Relaxed surfaces of CoRhGe2 (C2/m)

Miller indices refer to the conventional cell with roughly a = 12.0 Å, b = 3.8 Å, c = 5.0 Å, beta = 101.1°. A slab's termination, or an adsorbate's site, needn't be the most stable one. Unless it was free, the lattice is the bulk crystal's, which may come from another functional.

A (100) slab (8 Co, 16 Ge and 8 Rh atoms), relaxed in RPBE with the first 22 atoms held:
32
Lattice="5.1195 0 0 0.0008 7.6602 0 0 0 25.1217" pbc="T T F"
Ge 3.033 0 6.068
Ge 3.034 3.83 6.068
Co 1.786 1.915 6.63
Co 1.786 5.745 6.63
Co 4.26 1.915 6.702
Co 4.26 5.745 6.702
Ge 0.471 0 7.19
Ge 0.471 3.83 7.19
Ge 3.053 1.915 8.782
Ge 3.053 5.745 8.782
Rh 0.521 1.915 8.981
Rh 0.521 5.745 8.981
Rh 2.283 0 10.381
Rh 2.284 3.83 10.381
Ge 4.842 0 10.58
Ge 4.842 3.83 10.58
Ge 2.294 1.915 12.042
Ge 2.295 5.745 12.042
Co 1.016 0 12.742
Co 3.576 0 12.742
Co 1.017 3.83 12.742
Co 3.576 3.83 12.742
Ge 4.856 1.915 13.421
Ge 4.857 5.745 13.421
Ge 2.3 0 14.91
Ge 2.301 3.83 14.91
Rh 4.863 0 15.116
Rh 4.863 3.83 15.116
Rh 1.499 1.915 16.251
Rh 1.499 5.745 16.251
Ge 3.952 1.915 16.489
Ge 3.952 5.745 16.489

A (100) slab with H added as an adsorbate (8 Co, 16 Ge, 1 H and 8 Rh atoms), relaxed in RPBE with the first 20 atoms held:
33
Lattice="5.1195 0 0 0.0008 7.6602 0 0 0 25.1217" pbc="T T F"
Ge 3.949 1.915 6.125
Ge 3.949 5.745 6.125
Rh 1.497 1.915 6.369
Rh 1.498 5.745 6.369
Rh 4.862 0 7.5
Rh 4.862 3.83 7.5
Ge 2.299 0 7.711
Ge 2.299 3.83 7.711
Ge 4.858 1.915 9.18
Ge 4.858 5.745 9.18
Co 1.016 0 9.88
Co 3.576 0 9.88
Co 1.017 3.83 9.88
Co 3.576 3.83 9.88
Ge 2.294 1.915 10.58
Ge 2.295 5.745 10.58
Ge 4.842 0 12.042
Ge 4.842 3.83 12.042
Rh 2.283 0 12.241
Rh 2.284 3.83 12.241
Rh 0.489 5.745 13.594
Rh 0.489 1.915 13.652
Ge 3.021 5.745 13.833
Ge 3.007 1.915 13.882
Ge 0.436 3.842 15.362
Ge 0.436 7.648 15.36
Co 1.756 5.745 15.947
Co 4.223 5.745 15.891
Co 4.238 1.915 16.02
Co 1.691 1.915 16.156
Ge 2.99 3.837 16.588
Ge 2.99 7.653 16.587
H 0.358 1.916 17.144

A (100) slab with S added as an adsorbate (8 Co, 16 Ge, 8 Rh and 1 S atoms), relaxed in RPBE with the first 20 atoms held:
33
Lattice="5.1195 0 0 0.0008 7.6602 0 0 0 25.1217" pbc="T T F"
Ge 3.949 1.915 6.125
Ge 3.949 5.745 6.125
Rh 1.497 1.915 6.369
Rh 1.498 5.745 6.369
Rh 4.862 0 7.5
Rh 4.862 3.83 7.5
Ge 2.299 0 7.711
Ge 2.299 3.83 7.711
Ge 4.858 1.915 9.18
Ge 4.858 5.745 9.18
Co 1.016 0 9.88
Co 3.576 0 9.88
Co 1.017 3.83 9.88
Co 3.576 3.83 9.88
Ge 2.294 1.915 10.58
Ge 2.295 5.745 10.58
Ge 4.842 0 12.042
Ge 4.842 3.83 12.042
Rh 2.283 0 12.241
Rh 2.284 3.83 12.241
Rh 0.509 5.745 13.566
Rh 0.547 1.915 13.699
Ge 3.083 1.915 13.844
Ge 3.056 5.745 13.799
Ge 0.482 3.844 15.304
Ge 0.483 7.647 15.304
Co 1.784 5.745 15.91
Co 4.265 5.745 15.868
Co 4.313 1.915 16.122
Co 1.697 1.915 16.334
Ge 3.024 3.856 16.538
Ge 3.024 7.635 16.538
S 0.351 1.915 17.968

A (100) slab with S added as an adsorbate (8 Co, 16 Ge, 8 Rh and 1 S atoms), relaxed in RPBE with the first 20 atoms held:
33
Lattice="5.1195 0 0 0.0008 7.6602 0 0 0 25.1217" pbc="T T F"
Ge 3.949 1.915 6.125
Ge 3.949 5.745 6.125
Rh 1.497 1.915 6.369
Rh 1.498 5.745 6.369
Rh 4.862 0 7.5
Rh 4.862 3.83 7.5
Ge 2.299 0 7.711
Ge 2.299 3.83 7.711
Ge 4.858 1.915 9.18
Ge 4.858 5.745 9.18
Co 1.016 0 9.88
Co 3.576 0 9.88
Co 1.017 3.83 9.88
Co 3.576 3.83 9.88
Ge 2.294 1.915 10.58
Ge 2.295 5.745 10.58
Ge 4.842 0 12.042
Ge 4.842 3.83 12.042
Rh 2.283 0 12.241
Rh 2.284 3.83 12.241
Rh 0.5 5.757 13.589
Rh 0.519 1.899 13.687
Ge 3.056 5.752 13.767
Ge 3.051 1.899 13.891
Ge 0.471 3.832 15.35
Ge 0.468 0.026 15.448
Co 4.275 5.756 15.846
Co 1.775 5.758 15.879
Co 4.274 1.948 16.022
Co 1.754 1.953 16.117
Ge 3.025 3.897 16.368
Ge 3.032 7.556 16.618
S 3.076 1.658 17.996
